Relaxed structures from a DFT study of the CsCl-type NiAl(110) / 6.9 O atoms per nm² / CsCl-type NiAl(110) junction

They can include metastable forms and reference structures, such as a clean host or a free molecule. Learned potentials proposed many of the starting structures, and made any amorphous part.

The stack (53 Al, 53 Ni and 4 O atoms), relaxed in r2SCAN under constraints:
110
Lattice="7.0148 0 0 2.3382 8.267 0 0 0 34" pbc="T T F"
Ni 3.507 0 6.5
Al 5.846 0.827 6.5
Ni 1.169 1.653 6.5
Al 3.507 2.48 6.5
Ni 5.846 3.307 6.5
Al 1.169 4.133 6.5
Ni 3.507 4.96 6.5
Al 5.846 5.787 6.5
Ni 8.184 6.614 6.5
Al 3.507 7.44 6.5
Ni 0 0 8.525
Al 2.338 0.827 8.525
Ni 4.676 1.653 8.525
Al 7.015 2.48 8.525
Ni 2.338 3.307 8.525
Al 4.676 4.133 8.525
Ni 7.015 4.96 8.525
Al 2.338 5.787 8.525
Ni 4.676 6.614 8.525
Al 7.015 7.44 8.525
Ni 1.156 1.643 10.53
Ni 5.86 3.324 10.528
Ni 3.524 4.95 10.54
Ni 8.182 6.627 10.539
Al 3.496 7.441 10.532
Ni 5.828 8.255 10.533
Al 5.824 0.84 10.568
Al 3.512 2.475 10.581
Al 1.187 4.127 10.559
Al 5.857 5.782 10.554
Al 2.337 0.812 12.537
Al 6.999 2.489 12.534
Al 2.357 5.791 12.515
Ni 4.655 6.627 12.547
Al 6.998 7.448 12.533
Ni 7.005 0.003 12.585
Al 4.693 4.128 12.555
Ni 7.067 4.938 12.611
Ni 4.651 1.653 12.707
Ni 2.354 3.305 12.673
Ni 1.127 1.652 14.415
Ni 8.189 6.623 14.425
Ni 5.867 3.31 14.488
Ni 3.58 5.08 14.466
Ni 5.797 8.173 14.514
Al 5.885 5.787 14.557
Al 5.835 0.82 14.713
Al 3.431 2.381 14.75
Al 1.27 4.227 14.764
Al 3.433 7.512 14.798
O 5.734 0.747 16.56
Ni 2.235 0.808 16.56
Al 7.333 2.363 16.56
O 3.474 2.576 16.56
O 5.88 3.388 16.558
O 1.238 4.036 16.56
Al 4.339 4.227 16.559
Ni 2.399 5.916 16.56
Ni 4.825 6.662 16.56
Al 7.225 7.343 16.56
Al 3.434 7.511 18.322
Al 5.837 0.818 18.406
Al 3.433 2.379 18.369
Al 1.272 4.226 18.355
Ni 5.868 3.308 18.631
Al 5.887 5.785 18.562
Ni 5.799 8.171 18.605
Ni 1.128 1.651 18.704
Ni 3.581 5.079 18.653
Ni 8.19 6.622 18.695
Ni 4.653 1.651 20.412
Ni 2.356 3.303 20.446
Ni 7.007 0.001 20.535
Ni 7.069 4.936 20.508
Al 2.339 0.81 20.582
Al 7.001 2.486 20.586
Al 4.695 4.125 20.564
Al 2.359 5.789 20.604
Ni 4.657 6.625 20.573
Al 7 7.445 20.587
Al 3.514 2.471 22.538
Al 5.826 0.836 22.552
Ni 1.158 1.639 22.589
Ni 5.862 3.32 22.591
Al 1.189 4.123 22.561
Ni 3.526 4.945 22.579
Al 5.859 5.777 22.565
Ni 8.184 6.623 22.58
Al 3.497 7.437 22.587
Ni 5.83 8.251 22.587
Al 2.34 0.821 24.594
Ni 4.678 1.648 24.594
Al 7.017 2.474 24.594
Ni 2.34 3.301 24.594
Al 4.678 4.128 24.594
Ni 7.017 4.954 24.594
Al 2.34 5.781 24.594
Ni 4.678 6.608 24.594
Al 7.017 7.435 24.594
Ni 2.34 8.261 24.594
Al 5.848 0.821 26.619
Ni 1.171 1.648 26.619
Al 3.509 2.474 26.619
Ni 5.848 3.301 26.619
Al 1.171 4.128 26.619
Ni 3.509 4.954 26.619
Al 5.848 5.781 26.619
Ni 8.186 6.608 26.619
Al 3.509 7.435 26.619
Ni 5.848 8.261 26.619

The stack (54 Al, 54 Ni and 4 O atoms), relaxed in r2SCAN under constraints:
112
Lattice="7.0148 0 0 2.3382 8.267 0 0 0 34" pbc="T T F"
Ni 3.507 0 6.5
Al 5.846 0.827 6.5
Ni 1.169 1.653 6.5
Al 3.507 2.48 6.5
Ni 5.846 3.307 6.5
Al 1.169 4.133 6.5
Ni 3.507 4.96 6.5
Al 5.846 5.787 6.5
Ni 8.184 6.614 6.5
Al 3.507 7.44 6.5
Ni 0 0 8.525
Al 2.338 0.827 8.525
Ni 4.676 1.653 8.525
Al 7.015 2.48 8.525
Ni 2.338 3.307 8.525
Al 4.676 4.133 8.525
Ni 7.015 4.96 8.525
Al 2.338 5.787 8.525
Ni 4.676 6.614 8.525
Al 7.015 7.44 8.525
Ni 3.508 0.006 10.545
Al 5.834 0.836 10.54
Ni 3.518 4.965 10.513
Al 5.86 5.785 10.547
Ni 8.194 6.621 10.529
Al 3.512 7.443 10.539
Ni 1.158 1.654 10.553
Al 3.498 2.484 10.556
Ni 5.856 3.309 10.551
Al 1.181 4.125 10.57
Ni 6.988 0.009 12.537
Al 4.665 4.121 12.544
Al 2.343 5.769 12.524
Al 2.341 0.824 12.563
Ni 4.653 1.655 12.587
Al 7.014 2.463 12.592
Ni 7.01 4.941 12.611
Ni 4.687 6.595 12.556
Al 7 7.453 12.559
Ni 2.361 3.266 12.675
Ni 8.208 6.624 14.421
Ni 5.734 3.275 14.525
Ni 3.535 4.991 14.461
Al 3.505 7.512 14.469
Ni 3.52 0.016 14.608
Al 5.859 0.857 14.625
Ni 1.174 1.599 14.589
Al 8.158 4.098 14.577
Al 5.888 5.79 14.581
Al 3.488 2.421 14.788
O 8.085 4.024 16.363
O 8.412 6.726 16.405
O 3.523 5.199 16.51
O 5.887 5.848 16.492
Ni 0.204 0.136 16.742
Ni 4.974 1.76 16.735
Ni 2.54 0.918 16.777
Al 4.994 4.14 16.768
Al 6.908 7.557 16.823
Al 4.379 6.824 16.863
Al 7.37 2.517 16.997
Al 1.9 5.264 17.304
Al 3.367 2.429 18.744
Al 5.796 0.737 18.907
Ni 5.7 3.19 18.898
Ni 5.781 8.075 18.934
Ni 1.152 1.519 19.006
Al 5.955 5.594 19.132
Al 3.402 7.402 19.142
Ni 8.121 4.046 19.215
Ni 3.524 4.937 19.188
Ni 8.145 6.542 19.257
Ni 4.642 1.61 20.937
Al 7.01 2.466 20.939
Al 2.326 0.749 21.015
Ni 2.396 3.184 21.056
Al 4.694 4.037 21.061
Al 2.312 5.681 21.106
Ni 4.654 6.522 21.095
Al 6.948 7.421 21.076
Ni 9.282 8.251 21.063
Ni 6.998 4.926 21.212
Ni 1.141 1.597 23.032
Al 5.814 0.802 23.057
Al 3.511 2.417 23.062
Ni 5.873 3.266 23.072
Al 1.192 4.061 23.094
Ni 3.514 4.904 23.095
Al 5.83 5.75 23.112
Ni 8.175 6.584 23.093
Al 3.485 7.397 23.075
Ni 5.814 8.224 23.081
Al 2.333 0.782 25.096
Ni 4.672 1.609 25.096
Al 7.01 2.436 25.096
Ni 2.333 3.263 25.096
Al 4.672 4.089 25.096
Ni 7.01 4.916 25.096
Al 2.333 5.743 25.096
Ni 4.672 6.569 25.096
Al 7.01 7.396 25.096
Ni 2.333 8.223 25.096
Al 5.841 0.782 27.121
Ni 1.164 1.609 27.121
Al 3.503 2.436 27.121
Ni 5.841 3.263 27.121
Al 1.164 4.089 27.121
Ni 3.503 4.916 27.121
Al 5.841 5.743 27.121
Ni 8.179 6.569 27.121
Al 3.503 7.396 27.121
Ni 5.841 8.223 27.121

The stack (51 Al, 51 Ni and 4 O atoms), relaxed in r2SCAN under constraints:
106
Lattice="7.0148 0 0 2.3382 8.267 0 0 0 34" pbc="T T F"
Ni 3.507 0 6.5
Al 5.846 0.827 6.5
Ni 1.169 1.653 6.5
Al 3.507 2.48 6.5
Ni 5.846 3.307 6.5
Al 1.169 4.133 6.5
Ni 3.507 4.96 6.5
Al 5.846 5.787 6.5
Ni 8.184 6.614 6.5
Al 3.507 7.44 6.5
Ni 0 0 8.525
Al 2.338 0.827 8.525
Ni 4.676 1.653 8.525
Al 7.015 2.48 8.525
Ni 2.338 3.307 8.525
Al 4.676 4.133 8.525
Ni 7.015 4.96 8.525
Al 2.338 5.787 8.525
Ni 4.676 6.614 8.525
Al 7.015 7.44 8.525
Ni 3.54 0.011 10.55
Al 3.475 2.502 10.548
Ni 3.511 4.991 10.522
Al 5.859 5.788 10.51
Al 3.521 7.449 10.521
Al 5.856 0.821 10.57
Ni 1.143 1.668 10.562
Ni 5.852 3.287 10.564
Al 1.178 4.124 10.561
Ni 8.18 6.618 10.555
Al 2.325 0.842 12.524
Ni 4.595 1.689 12.528
Al 4.628 4.126 12.507
Ni 6.994 4.985 12.502
Ni 4.765 6.627 12.489
Al 2.351 5.771 12.573
Ni 2.463 8.169 12.563
Al 6.911 2.425 12.665
Al 7.149 7.464 12.675
Ni 2.235 3.348 12.757
Ni 5.846 8.258 14.435
Ni 5.866 0.871 14.497
Ni 1.189 1.672 14.541
Al 3.527 2.308 14.629
Al 5.733 5.854 14.592
Al 8.052 4.083 14.743
Al 3.466 7.587 14.771
O 4.06 5.958 15.281
O 6.4 4.411 15.413
O 4.145 3.248 16.032
Al 5.947 2.846 16.278
O 1.78 4.662 16.259
Ni 7.094 0.693 16.526
Ni 2.427 0.829 16.498
Al 3.515 4.868 16.505
Al 7.122 8.219 16.482
Al 8.3 4.567 18.071
Al 3.685 2.727 18.328
Al 3.573 7.752 18.313
Ni 5.841 1.335 18.394
Ni 1.231 2.02 18.409
Al 5.921 6.149 18.406
Ni 8.223 7.101 18.45
Ni 3.556 0.307 18.55
Ni 6.003 3.742 18.589
Ni 3.682 5.277 18.7
Ni 7.069 0.369 20.413
Al 2.38 1.201 20.436
Al 7.104 2.807 20.427
Ni 2.417 3.671 20.358
Ni 7.153 5.312 20.388
Al 2.397 6.177 20.442
Ni 4.736 2.015 20.492
Ni 4.746 6.988 20.458
Al 7.103 7.818 20.45
Al 4.805 4.473 20.557
Al 8.267 4.484 22.442
Ni 3.568 0.349 22.455
Al 5.917 1.172 22.473
Ni 1.236 2.015 22.464
Al 3.567 2.842 22.463
Ni 5.935 3.638 22.506
Ni 3.582 5.336 22.485
Al 5.933 6.137 22.461
Ni 8.251 6.958 22.46
Al 3.568 7.806 22.458
Ni 7.085 0.349 24.488
Al 2.408 1.176 24.488
Ni 4.747 2.003 24.488
Al 7.085 2.83 24.488
Ni 2.408 3.656 24.488
Al 4.747 4.483 24.488
Ni 7.085 5.31 24.488
Al 2.408 6.136 24.488
Ni 4.747 6.963 24.488
Al 7.085 7.79 24.488
Ni 3.577 0.349 26.513
Al 5.916 1.176 26.513
Ni 1.239 2.003 26.513
Al 3.577 2.83 26.513
Ni 5.916 3.656 26.513
Al 8.254 4.483 26.513
Ni 3.577 5.31 26.513
Al 5.916 6.136 26.513
Ni 8.254 6.963 26.513
Al 3.577 7.79 26.513

The stack (53 Al, 53 Ni and 4 O atoms), relaxed in r2SCAN under constraints:
110
Lattice="7.0148 0 0 2.3382 8.267 0 0 0 34" pbc="T T F"
Ni 3.507 0 6.5
Al 5.846 0.827 6.5
Ni 1.169 1.653 6.5
Al 3.507 2.48 6.5
Ni 5.846 3.307 6.5
Al 1.169 4.133 6.5
Ni 3.507 4.96 6.5
Al 5.846 5.787 6.5
Ni 8.184 6.614 6.5
Al 3.507 7.44 6.5
Ni 0 0 8.525
Al 2.338 0.827 8.525
Ni 4.676 1.653 8.525
Al 7.015 2.48 8.525
Ni 2.338 3.307 8.525
Al 4.676 4.133 8.525
Ni 7.015 4.96 8.525
Al 2.338 5.787 8.525
Ni 4.676 6.614 8.525
Al 7.015 7.44 8.525
Al 5.853 0.826 10.531
Ni 1.181 1.661 10.533
Ni 5.844 3.306 10.532
Al 8.184 4.141 10.549
Ni 3.516 4.966 10.547
Ni 8.189 6.62 10.541
Al 3.511 7.445 10.548
Ni 5.846 8.26 10.532
Al 3.504 2.489 10.557
Al 5.859 5.775 10.561
Ni 4.74 1.635 12.507
Ni 7.006 0.011 12.558
Al 2.387 0.851 12.556
Al 7.039 2.498 12.565
Ni 2.3 3.358 12.576
Al 4.668 4.087 12.59
Ni 7.026 4.943 12.619
Al 2.297 5.792 12.571
Ni 4.675 6.595 12.551
Al 6.999 7.442 12.557
Ni 1.173 1.594 14.45
Ni 3.535 2.461 14.483
Ni 3.46 4.956 14.483
Al 3.526 7.388 14.542
Al 5.746 0.877 14.627
Ni 5.915 3.294 14.574
Al 5.836 5.754 14.599
Ni 8.12 6.674 14.559
Ni 5.781 8.226 14.601
Ni 1.206 4.074 14.752
Al 4.475 3.943 16.372
Al 2.864 1.372 16.486
Al 7.139 2.538 16.497
Al 2.115 5.641 16.478
Ni 2.391 8.001 16.466
Ni 4.508 6.325 16.605
Al 6.956 7.428 16.597
Ni 6.748 4.909 16.689
O 1.291 1.337 17.302
O 3.5 2.863 17.532
O 3.83 0.402 17.854
O 6.118 1.913 17.937
Ni 2.771 6.58 18.69
Al 0.335 0.786 18.784
Al 4.565 1.958 18.772
Al 2.667 4.055 18.796
Ni 5.071 5.075 18.773
Al 7.432 5.761 18.83
Al 5.083 7.444 18.813
Ni 7.198 3.427 18.942
Al 8.474 7.386 20.746
Al 1.489 2.405 20.789
Ni 3.869 3.176 20.756
Ni 1.504 4.863 20.797
Al 3.824 5.698 20.784
Ni 6.15 6.581 20.845
Ni 3.788 8.201 20.761
Ni 6.133 1.6 20.896
Al 6.112 4.114 20.864
Al 3.789 0.736 20.986
Al 2.648 4.056 22.832
Al 7.331 5.698 22.848
Ni 2.644 6.54 22.801
Al 0.302 0.74 22.853
Ni 2.6 1.593 22.885
Al 4.964 2.412 22.887
Ni 7.31 3.212 22.859
Ni 4.974 4.903 22.857
Al 4.962 7.364 22.869
Ni 7.339 8.156 22.869
Al 3.808 0.748 24.879
Ni 6.146 1.575 24.879
Al 1.469 2.402 24.879
Ni 3.808 3.228 24.879
Al 6.146 4.055 24.879
Ni 1.469 4.882 24.879
Al 3.808 5.708 24.879
Ni 6.146 6.535 24.879
Al 8.484 7.362 24.879
Ni 3.808 8.189 24.879
Al 0.3 0.748 26.904
Ni 2.638 1.575 26.904
Al 4.977 2.402 26.904
Ni 7.315 3.228 26.904
Al 2.638 4.055 26.904
Ni 4.977 4.882 26.904
Al 7.315 5.708 26.904
Ni 2.638 6.535 26.904
Al 4.977 7.362 26.904
Ni 7.315 8.189 26.904

One of the parted halves (23 Al and 23 Ni atoms), relaxed in r2SCAN with the first 20 atoms held:
46
Lattice="7.0148 0 0 2.3382 8.267 0 0 0 34" pbc="T T F"
Ni 3.507 0 6.5
Al 5.846 0.827 6.5
Ni 1.169 1.653 6.5
Al 3.507 2.48 6.5
Ni 5.846 3.307 6.5
Al 1.169 4.133 6.5
Ni 3.507 4.96 6.5
Al 5.846 5.787 6.5
Ni 8.184 6.614 6.5
Al 3.507 7.44 6.5
Ni 0 0 8.525
Al 2.338 0.827 8.525
Ni 4.676 1.653 8.525
Al 7.015 2.48 8.525
Ni 2.338 3.307 8.525
Al 4.676 4.133 8.525
Ni 7.015 4.96 8.525
Al 2.338 5.787 8.525
Ni 4.676 6.614 8.525
Al 7.015 7.44 8.525
Al 5.865 0.811 10.538
Ni 1.193 1.646 10.534
Al 3.503 2.485 10.508
Ni 5.825 3.314 10.512
Al 8.177 4.148 10.509
Ni 3.501 0.006 10.585
Ni 3.515 4.974 10.569
Al 5.85 5.79 10.555
Ni 8.193 6.618 10.58
Al 3.508 7.452 10.564
Ni 4.682 1.661 12.445
Ni 2.309 3.343 12.448
Al 7.005 2.483 12.478
Ni 7.057 4.965 12.543
Ni 4.709 6.619 12.538
Al 4.612 4.114 12.626
Al 7.038 7.445 12.643
Ni 2.352 8.263 12.598
Al 2.386 0.821 12.707
Al 2.371 5.823 12.651
Ni 0.991 1.627 14.422
Ni 3.448 2.504 14.369
Ni 5.912 3.335 14.436
Al 5.678 0.996 14.517
Al 1.222 3.92 14.534
Al 5.796 5.684 14.488

One of the parted halves (29 Al, 29 Ni and 4 O atoms), relaxed in r2SCAN with the first 20 atoms held:
62
Lattice="7.0148 0 0 2.3382 8.267 0 0 0 34" pbc="T T F"
Al 3.997 0.503 24.679
Ni 6.335 1.33 24.679
Al 1.659 2.157 24.679
Ni 3.997 2.984 24.679
Al 6.335 3.81 24.679
Ni 1.659 4.637 24.679
Al 3.997 5.464 24.679
Ni 6.335 6.29 24.679
Al 8.674 7.117 24.679
Ni 3.997 7.944 24.679
Al 0.49 0.503 26.704
Ni 2.828 1.33 26.704
Al 5.166 2.157 26.704
Ni 7.504 2.984 26.704
Al 2.828 3.81 26.704
Ni 5.166 4.637 26.704
Al 7.504 5.464 26.704
Ni 2.828 6.29 26.704
Al 5.166 7.117 26.704
Ni 7.504 7.944 26.704
O 2.895 6.61 15.59
Al 1.215 0.05 15.653
O 4.99 4.275 15.821
O 5.186 7.458 15.86
Al 4.376 5.849 16.346
O 7.456 5.348 16.369
Al 6.596 3.841 16.547
Al 3.895 0.49 16.599
Ni 6.295 1.207 16.708
Ni 3.98 2.886 16.748
Al 8.478 6.708 16.673
Ni 1.599 2.055 16.756
Al 2.597 3.873 18.474
Al 0.595 0.508 18.559
Ni 4.955 4.645 18.642
Ni 7.436 5.442 18.583
Ni 7.582 7.978 18.562
Ni 2.911 1.352 18.67
Al 5.161 2.161 18.653
Ni 7.377 2.937 18.69
Ni 2.943 6.304 18.69
Al 5.304 7.052 18.726
Al 4.034 0.51 20.644
Ni 6.361 1.324 20.629
Al 1.651 2.175 20.633
Ni 3.945 3.023 20.609
Al 6.312 3.864 20.588
Ni 1.64 4.654 20.631
Al 8.681 7.105 20.58
Ni 4.035 7.956 20.624
Al 4.002 5.472 20.693
Ni 6.399 6.287 20.711
Ni 2.828 1.337 22.647
Al 5.159 2.165 22.64
Ni 7.484 2.986 22.649
Ni 7.534 7.956 22.648
Al 0.503 0.506 22.651
Al 2.814 3.817 22.655
Ni 5.171 4.622 22.669
Al 7.516 5.461 22.683
Ni 2.82 6.302 22.675
Al 5.18 7.121 22.662

One of the parted halves (23 Al, 23 Ni and 1 O atoms), relaxed in r2SCAN with the first 20 atoms held:
47
Lattice="7.0148 0 0 2.3382 8.267 0 0 0 34" pbc="T T F"
Ni 3.507 0 6.5
Al 5.846 0.827 6.5
Ni 1.169 1.653 6.5
Al 3.507 2.48 6.5
Ni 5.846 3.307 6.5
Al 1.169 4.133 6.5
Ni 3.507 4.96 6.5
Al 5.846 5.787 6.5
Ni 8.184 6.614 6.5
Al 3.507 7.44 6.5
Ni 0 0 8.525
Al 2.338 0.827 8.525
Ni 4.676 1.653 8.525
Al 7.015 2.48 8.525
Ni 2.338 3.307 8.525
Al 4.676 4.133 8.525
Ni 7.015 4.96 8.525
Al 2.338 5.787 8.525
Ni 4.676 6.614 8.525
Al 7.015 7.44 8.525
Al 5.862 0.821 10.534
Ni 1.203 1.638 10.533
Al 3.506 2.482 10.521
Ni 5.817 3.326 10.546
Al 8.174 4.145 10.491
Al 5.848 5.791 10.541
Al 3.513 7.443 10.542
Ni 3.509 0.009 10.603
Ni 3.515 4.965 10.562
Ni 8.184 6.628 10.579
Ni 2.283 3.359 12.43
Ni 4.714 1.686 12.481
Al 7.005 2.45 12.483
Ni 7.024 4.912 12.514
Ni 4.699 6.577 12.496
Ni 2.363 8.257 12.531
Al 2.35 5.813 12.623
Al 2.376 0.828 12.7
Al 4.588 4.149 12.692
Al 7.034 7.443 12.653
Ni 0.864 1.488 14.426
Ni 3.369 2.493 14.358
Ni 5.864 3.266 14.455
Al 6.14 5.823 14.51
Al 5.52 0.783 14.576
Al 1.204 3.788 14.551
O 6.998 7.425 14.641

One of the parted halves (29 Al, 29 Ni and 3 O atoms), relaxed in r2SCAN with the first 20 atoms held:
61
Lattice="7.0148 0 0 2.3382 8.267 0 0 0 34" pbc="T T F"
Al 3.997 0.503 24.679
Ni 6.335 1.33 24.679
Al 1.659 2.157 24.679
Ni 3.997 2.984 24.679
Al 6.335 3.81 24.679
Ni 1.659 4.637 24.679
Al 3.997 5.464 24.679
Ni 6.335 6.29 24.679
Al 8.674 7.117 24.679
Ni 3.997 7.944 24.679
Al 0.49 0.503 26.704
Ni 2.828 1.33 26.704
Al 5.166 2.157 26.704
Ni 7.504 2.984 26.704
Al 2.828 3.81 26.704
Ni 5.166 4.637 26.704
Al 7.504 5.464 26.704
Ni 2.828 6.29 26.704
Al 5.166 7.117 26.704
Ni 7.504 7.944 26.704
O 2.796 6.511 15.705
Al 3.44 8.224 15.797
O 7.244 5.181 15.867
O 5.082 7.396 15.987
Al 4.285 5.737 16.467
Al 3.832 0.535 16.571
Al 6.557 3.78 16.621
Al 8.257 6.37 16.612
Ni 6.28 1.313 16.688
Ni 4.131 3.013 16.75
Ni 1.67 2.044 16.757
Al 2.622 3.874 18.433
Ni 5.007 4.656 18.522
Ni 7.582 7.921 18.453
Al 0.566 0.534 18.552
Ni 2.903 1.349 18.702
Al 5.177 2.138 18.655
Ni 7.434 2.952 18.735
Ni 7.461 5.445 18.735
Ni 2.865 6.32 18.695
Al 5.294 7.071 18.71
Al 4.028 0.497 20.636
Ni 6.362 1.316 20.632
Ni 3.967 3.013 20.586
Al 6.314 3.863 20.596
Al 3.996 5.456 20.644
Al 8.634 7.095 20.58
Ni 3.994 7.94 20.622
Al 1.666 2.153 20.66
Ni 1.682 4.61 20.665
Ni 6.326 6.297 20.741
Al 5.163 2.163 22.637
Ni 2.814 6.29 22.647
Ni 7.521 7.957 22.649
Al 0.495 0.499 22.657
Ni 2.833 1.328 22.672
Ni 7.494 2.986 22.662
Al 2.828 3.807 22.661
Ni 5.167 4.622 22.66
Al 7.511 5.459 22.677
Al 5.159 7.121 22.669

One of the parted halves (32 Al, 32 Ni and 4 O atoms), relaxed in r2SCAN with the first 20 atoms held:
68
Lattice="7.0148 0 0 2.3382 8.267 0 0 0 34" pbc="T T F"
Al 3.997 0.503 24.679
Ni 6.335 1.33 24.679
Al 1.659 2.157 24.679
Ni 3.997 2.984 24.679
Al 6.335 3.81 24.679
Ni 1.659 4.637 24.679
Al 3.997 5.464 24.679
Ni 6.335 6.29 24.679
Al 8.674 7.117 24.679
Ni 3.997 7.944 24.679
Al 0.49 0.503 26.704
Ni 2.828 1.33 26.704
Al 5.166 2.157 26.704
Ni 7.504 2.984 26.704
Al 2.828 3.81 26.704
Ni 5.166 4.637 26.704
Al 7.504 5.464 26.704
Ni 2.828 6.29 26.704
Al 5.166 7.117 26.704
Ni 7.504 7.944 26.704
Al 5.289 0.699 14.395
Al 6.579 5.637 14.534
O 7.633 7.159 14.523
Ni 7.507 1.942 14.691
Ni 5.471 3.204 14.709
Ni 3.1 1.71 14.771
Al 4.09 8.043 15.184
O 5.229 6.537 15.275
Al 2.036 3.769 15.403
O 2.954 6.769 15.821
O 7.783 5.087 15.899
Al 8.284 6.903 16.312
Al 4.175 5.544 16.384
Ni 6.213 1.351 16.644
Ni 4.017 3.23 16.636
Ni 1.649 1.848 16.739
Al 6.581 3.786 16.734
Al 3.889 0.77 16.754
Ni 7.593 7.922 18.409
Al 0.537 0.486 18.536
Al 2.65 3.856 18.515
Ni 5.053 4.666 18.525
Al 5.143 2.183 18.669
Ni 7.468 2.903 18.73
Ni 7.486 5.461 18.672
Ni 2.882 6.298 18.703
Al 5.287 7.074 18.652
Ni 2.835 1.346 18.78
Al 4.028 0.482 20.642
Ni 6.35 1.314 20.632
Ni 3.962 3.003 20.625
Al 6.324 3.848 20.586
Al 3.995 5.454 20.643
Al 8.634 7.094 20.56
Ni 3.998 7.93 20.627
Al 1.648 2.151 20.701
Ni 1.664 4.617 20.669
Ni 6.323 6.278 20.697
Al 5.164 2.157 22.643
Ni 2.813 6.295 22.641
Ni 7.523 7.952 22.643
Al 0.493 0.498 22.656
Ni 2.835 1.321 22.685
Ni 7.487 2.995 22.677
Al 2.823 3.812 22.667
Ni 5.168 4.62 22.658
Al 7.505 5.465 22.67
Al 5.165 7.113 22.66

One of the parted halves (28 Al, 26 Ni and 4 O atoms), relaxed in r2SCAN with the first 20 atoms held:
58
Lattice="7.0148 0 0 2.3382 8.267 0 0 0 34" pbc="T T F"
Ni 3.507 0 6.5
Al 5.846 0.827 6.5
Ni 1.169 1.653 6.5
Al 3.507 2.48 6.5
Ni 5.846 3.307 6.5
Al 1.169 4.133 6.5
Ni 3.507 4.96 6.5
Al 5.846 5.787 6.5
Ni 8.184 6.614 6.5
Al 3.507 7.44 6.5
Ni 0 0 8.525
Al 2.338 0.827 8.525
Ni 4.676 1.653 8.525
Al 7.015 2.48 8.525
Ni 2.338 3.307 8.525
Al 4.676 4.133 8.525
Ni 7.015 4.96 8.525
Al 2.338 5.787 8.525
Ni 4.676 6.614 8.525
Al 7.015 7.44 8.525
Ni 3.493 0.002 10.544
Al 5.869 0.816 10.544
Al 3.523 2.475 10.512
Al 8.145 4.156 10.544
Ni 3.515 4.966 10.538
Ni 8.188 6.622 10.525
Al 3.494 7.457 10.545
Ni 1.192 1.654 10.555
Ni 5.83 3.298 10.558
Al 5.855 5.77 10.578
Ni 2.331 3.31 12.407
Ni 4.733 1.645 12.498
Al 7.029 2.46 12.546
Al 2.302 5.767 12.543
Ni 4.628 6.644 12.478
Al 7.013 7.439 12.526
Al 2.416 0.854 12.665
Al 4.646 4.139 12.657
Ni 2.361 8.219 12.682
Ni 6.928 5.045 12.818
Ni 3.527 2.763 14.45
Al 1.296 3.857 14.451
Al 5.62 0.954 14.61
Ni 1.117 1.378 14.6
Ni 5.983 3.356 14.588
Al 3.345 7.311 14.794
Al 6.237 5.924 15.023
O 6.75 7.778 15.346
O 4.558 6.133 15.482
Al 3.119 0.827 15.779
O 2.251 6.321 15.873
Al 3.415 4.829 16.028
Ni 2.088 2.89 16.436
Ni 4.701 2.647 16.509
Ni 6.778 1.409 16.6
Al 7.978 7.246 16.69
O 6.921 5.722 16.786
Al 6.939 3.905 16.859

One of the parted halves (24 Al and 26 Ni atoms), relaxed in r2SCAN with the first 20 atoms held:
50
Lattice="7.0148 0 0 2.3382 8.267 0 0 0 34" pbc="T T F"
Al 3.997 0.503 24.679
Ni 6.335 1.33 24.679
Al 1.659 2.157 24.679
Ni 3.997 2.984 24.679
Al 6.335 3.81 24.679
Ni 1.659 4.637 24.679
Al 3.997 5.464 24.679
Ni 6.335 6.29 24.679
Al 8.674 7.117 24.679
Ni 3.997 7.944 24.679
Al 0.49 0.503 26.704
Ni 2.828 1.33 26.704
Al 5.166 2.157 26.704
Ni 7.504 2.984 26.704
Al 2.828 3.81 26.704
Ni 5.166 4.637 26.704
Al 7.504 5.464 26.704
Ni 2.828 6.29 26.704
Al 5.166 7.117 26.704
Ni 7.504 7.944 26.704
Al 2.754 3.865 18.547
Al 5.244 7.065 18.547
Al 0.503 0.516 18.561
Al 5.158 2.146 18.559
Ni 2.83 1.332 18.723
Ni 7.492 2.968 18.719
Ni 5.135 4.61 18.719
Ni 7.508 5.462 18.713
Ni 2.865 6.319 18.72
Ni 7.52 7.961 18.721
Al 4.003 0.508 20.636
Al 1.654 2.152 20.637
Al 6.347 3.829 20.607
Al 3.999 5.464 20.636
Al 8.666 7.098 20.607
Ni 6.335 1.331 20.675
Ni 3.986 2.988 20.651
Ni 1.668 4.629 20.691
Ni 6.333 6.295 20.688
Ni 4.011 7.94 20.654
Ni 5.171 4.633 22.649
Ni 2.823 6.293 22.649
Al 0.494 0.502 22.66
Ni 2.829 1.328 22.66
Al 5.162 2.158 22.66
Ni 7.497 2.986 22.652
Al 2.827 3.808 22.666
Al 7.505 5.463 22.678
Al 5.168 7.118 22.665
Ni 7.515 7.941 22.652

One of the parted halves (27 Al, 26 Ni and 4 O atoms), relaxed in r2SCAN with the first 20 atoms held:
57
Lattice="7.0148 0 0 2.3382 8.267 0 0 0 34" pbc="T T F"
Ni 3.507 0 6.5
Al 5.846 0.827 6.5
Ni 1.169 1.653 6.5
Al 3.507 2.48 6.5
Ni 5.846 3.307 6.5
Al 1.169 4.133 6.5
Ni 3.507 4.96 6.5
Al 5.846 5.787 6.5
Ni 8.184 6.614 6.5
Al 3.507 7.44 6.5
Ni 0 0 8.525
Al 2.338 0.827 8.525
Ni 4.676 1.653 8.525
Al 7.015 2.48 8.525
Ni 2.338 3.307 8.525
Al 4.676 4.133 8.525
Ni 7.015 4.96 8.525
Al 2.338 5.787 8.525
Ni 4.676 6.614 8.525
Al 7.015 7.44 8.525
Ni 3.518 0.003 10.532
Al 5.88 0.81 10.528
Ni 1.198 1.642 10.538
Ni 5.813 3.316 10.528
Al 8.141 4.155 10.537
Al 5.836 5.78 10.539
Ni 8.197 6.594 10.534
Al 3.514 2.475 10.55
Ni 3.475 4.971 10.605
Al 3.504 7.449 10.554
Ni 4.805 1.572 12.51
Al 7.008 2.503 12.479
Ni 2.217 3.318 12.455
Ni 4.678 6.653 12.486
Al 7.049 7.432 12.516
Al 2.444 0.842 12.629
Al 4.606 4.087 12.591
Ni 6.901 5.026 12.69
Al 2.319 5.795 12.682
Ni 2.401 8.255 12.665
Ni 1.156 1.754 14.416
Ni 3.5 2.526 14.355
Ni 5.827 3.17 14.407
Al 1.277 4.203 14.612
O 2.485 5.615 14.683
Al 5.684 0.738 14.773
Al 3.344 7.274 14.804
Al 6.279 6.089 14.957
O 6.737 7.781 15.396
Al 3.837 4.568 15.576
O 4.64 6.181 15.661
Al 3.074 0.656 15.894
O 7.205 4.92 15.959
Ni 0.617 0.894 16.372
Ni 4.734 2.468 16.408
Ni 2.335 2.779 16.408
Al 6.938 3.262 16.688
